Relaxed structures: Y6GaBi2

In Y6GaBi2, one Y atom in 18 (11-fold site) was replaced by La or Lu. All runs used one cell of 27 atoms, in which the atoms and the lattice relaxed.

Y6GaBi2 (P31m), relaxed in r2SCAN:
{"group": "P31m", "cell": {"a": 8.35, "c": 4.31}, "sites": [["Bi", "2b", "1/3", "2/3", 0.5], ["Ga", "1a", 0, 0, 0.0001], ["Y", "3c", 0, 0.3948, 0], ["Y", "3c", 0, 0.7542, 0.5]]}

Y6GaBi2 (started in P31m), relaxed in PBEsol:
{"group": "P-62m", "cell": {"a": 8.268, "c": 4.22}, "sites": [["Bi", "2d", "1/3", "2/3", 0.5], ["Ga", "1a", 0, 0, 0], ["Y", "3f", 0, 0.6004, 0], ["Y", "3g", 0, 0.244, 0.5]]}

La substituting for Y (11-fold site) in Y6GaBi2 (P31m), 1 in 18, relaxed in r2SCAN:
27
Lattice="8.3072 0 4.332 -4.1555 7.2813 4.3357 -4.1555 -7.2813 4.3357" pbc="T T T"
Y 1.04 -1.723 2.124
Y 1.04 1.723 2.124
Y -2.131 0 2.245
Y -1.595 -2.898 4.32
Ga -0.007 0 4.335
Y 3.289 0 4.336
Ga 8.086 0 4.336
Y -1.595 2.898 4.32
Y -2.095 0 6.45
Bi 0.031 -4.782 6.533
Bi -4.108 -2.499 6.46
Bi 4.17 -2.477 6.505
Y 1.045 -1.725 6.523
Y 1.045 1.725 6.523
Bi -4.108 2.499 6.46
Bi 4.17 2.477 6.505
Bi 0.031 4.782 6.533
La -4.956 0 8.626
Y 2.533 -4.419 8.681
Y -1.609 -2.896 8.672
Ga -0.132 0 8.67
Y 3.3 0 8.711
Y -1.609 2.896 8.672
Y 2.533 4.419 8.681
Y -2.159 0 10.81
Y 1.023 -1.713 10.861
Y 1.023 1.713 10.861

La substituting for Y (11-fold site) in Y6GaBi2 (P31m), 1 in 18, relaxed in PBEsol:
27
Lattice="8.2271 0 4.2386 -4.116 7.2063 4.2433 -4.116 -7.2063 4.2433" pbc="T T T"
Y 1.017 -1.705 2.073
Y 1.017 1.705 2.073
Y -2.081 0 2.213
Y -1.601 -2.896 4.229
Ga 0.019 0 4.243
Y 3.303 0 4.239
Ga 8.012 0 4.237
Y -1.601 2.896 4.229
Bi -4.077 -2.47 6.308
Y -2.044 0 6.332
Bi -4.077 2.47 6.308
Bi 0.015 -4.741 6.403
Bi 4.12 -2.441 6.374
Y 1.02 -1.716 6.383
Y 1.02 1.716 6.383
Bi 4.12 2.441 6.374
Bi 0.015 4.741 6.403
La -4.862 0 8.447
Y 2.477 -4.362 8.492
Y -1.636 -2.894 8.49
Ga -0.065 0 8.484
Y 3.299 0 8.525
Y -1.636 2.894 8.49
Y 2.477 4.362 8.492
Y -2.106 0 10.54
Y 1.009 -1.703 10.634
Y 1.009 1.703 10.634

Lu substituting for Y (11-fold site) in Y6GaBi2 (P31m), 1 in 18, relaxed in r2SCAN:
27
Lattice="8.3305 0 4.3004 -4.1652 7.2316 4.3004 -4.1652 -7.2316 4.3004" pbc="T T T"
Y -2.037 0 2.124
Y 1.029 -1.776 2.153
Y 1.029 1.776 2.153
Y -1.652 -2.842 4.307
Ga -0.025 0 4.297
Y 3.302 0 4.306
Y -1.652 2.842 4.307
Bi -0.004 -4.822 6.437
Bi 4.167 -2.413 6.45
Y 1.022 -1.775 6.441
Y 1.022 1.775 6.441
Bi 4.167 2.413 6.45
Bi -0.004 4.822 6.437
Bi -4.174 -2.411 6.464
Y -2.069 0 6.481
Bi -4.174 2.411 6.464
Y 2.516 -4.371 8.594
Y -1.643 -2.858 8.601
Ga -8.297 0 8.598
Lu -5.062 0 8.619
Ga 0.023 0 8.609
Y 3.288 0 8.577
Y -1.643 2.858 8.601
Y 2.516 4.371 8.594
Y -2.044 0 10.748
Y 1.035 -1.783 10.758
Y 1.035 1.783 10.758

Lu substituting for Y (11-fold site) in Y6GaBi2 (P31m), 1 in 18, relaxed in PBEsol:
27
Lattice="8.257 0 4.2095 -4.1285 7.1618 4.2096 -4.1285 -7.1618 4.2096" pbc="T T T"
Y 1.011 -1.747 2.104
Y -2.011 0 2.087
Y 1.011 1.747 2.104
Y -1.655 -2.848 4.217
Ga -0.022 0 4.208
Y 3.307 0 4.211
Y -1.655 2.848 4.217
Bi -0.003 -4.779 6.299
Bi -4.134 -2.387 6.329
Bi 4.129 -2.387 6.315
Y 1.007 -1.75 6.305
Y -2.028 0 6.346
Y 1.007 1.75 6.305
Bi -4.134 2.387 6.329
Bi 4.129 2.387 6.315
Bi -0.003 4.779 6.299
Y 2.475 -4.296 8.415
Y -1.644 -2.866 8.416
Ga -8.244 0 8.415
Lu -4.982 0 8.43
Ga 0.029 0 8.425
Y 3.297 0 8.407
Y -1.644 2.866 8.416
Y 2.475 4.296 8.415
Y 1.017 -1.753 10.533
Y -2.013 0 10.51
Y 1.017 1.753 10.533
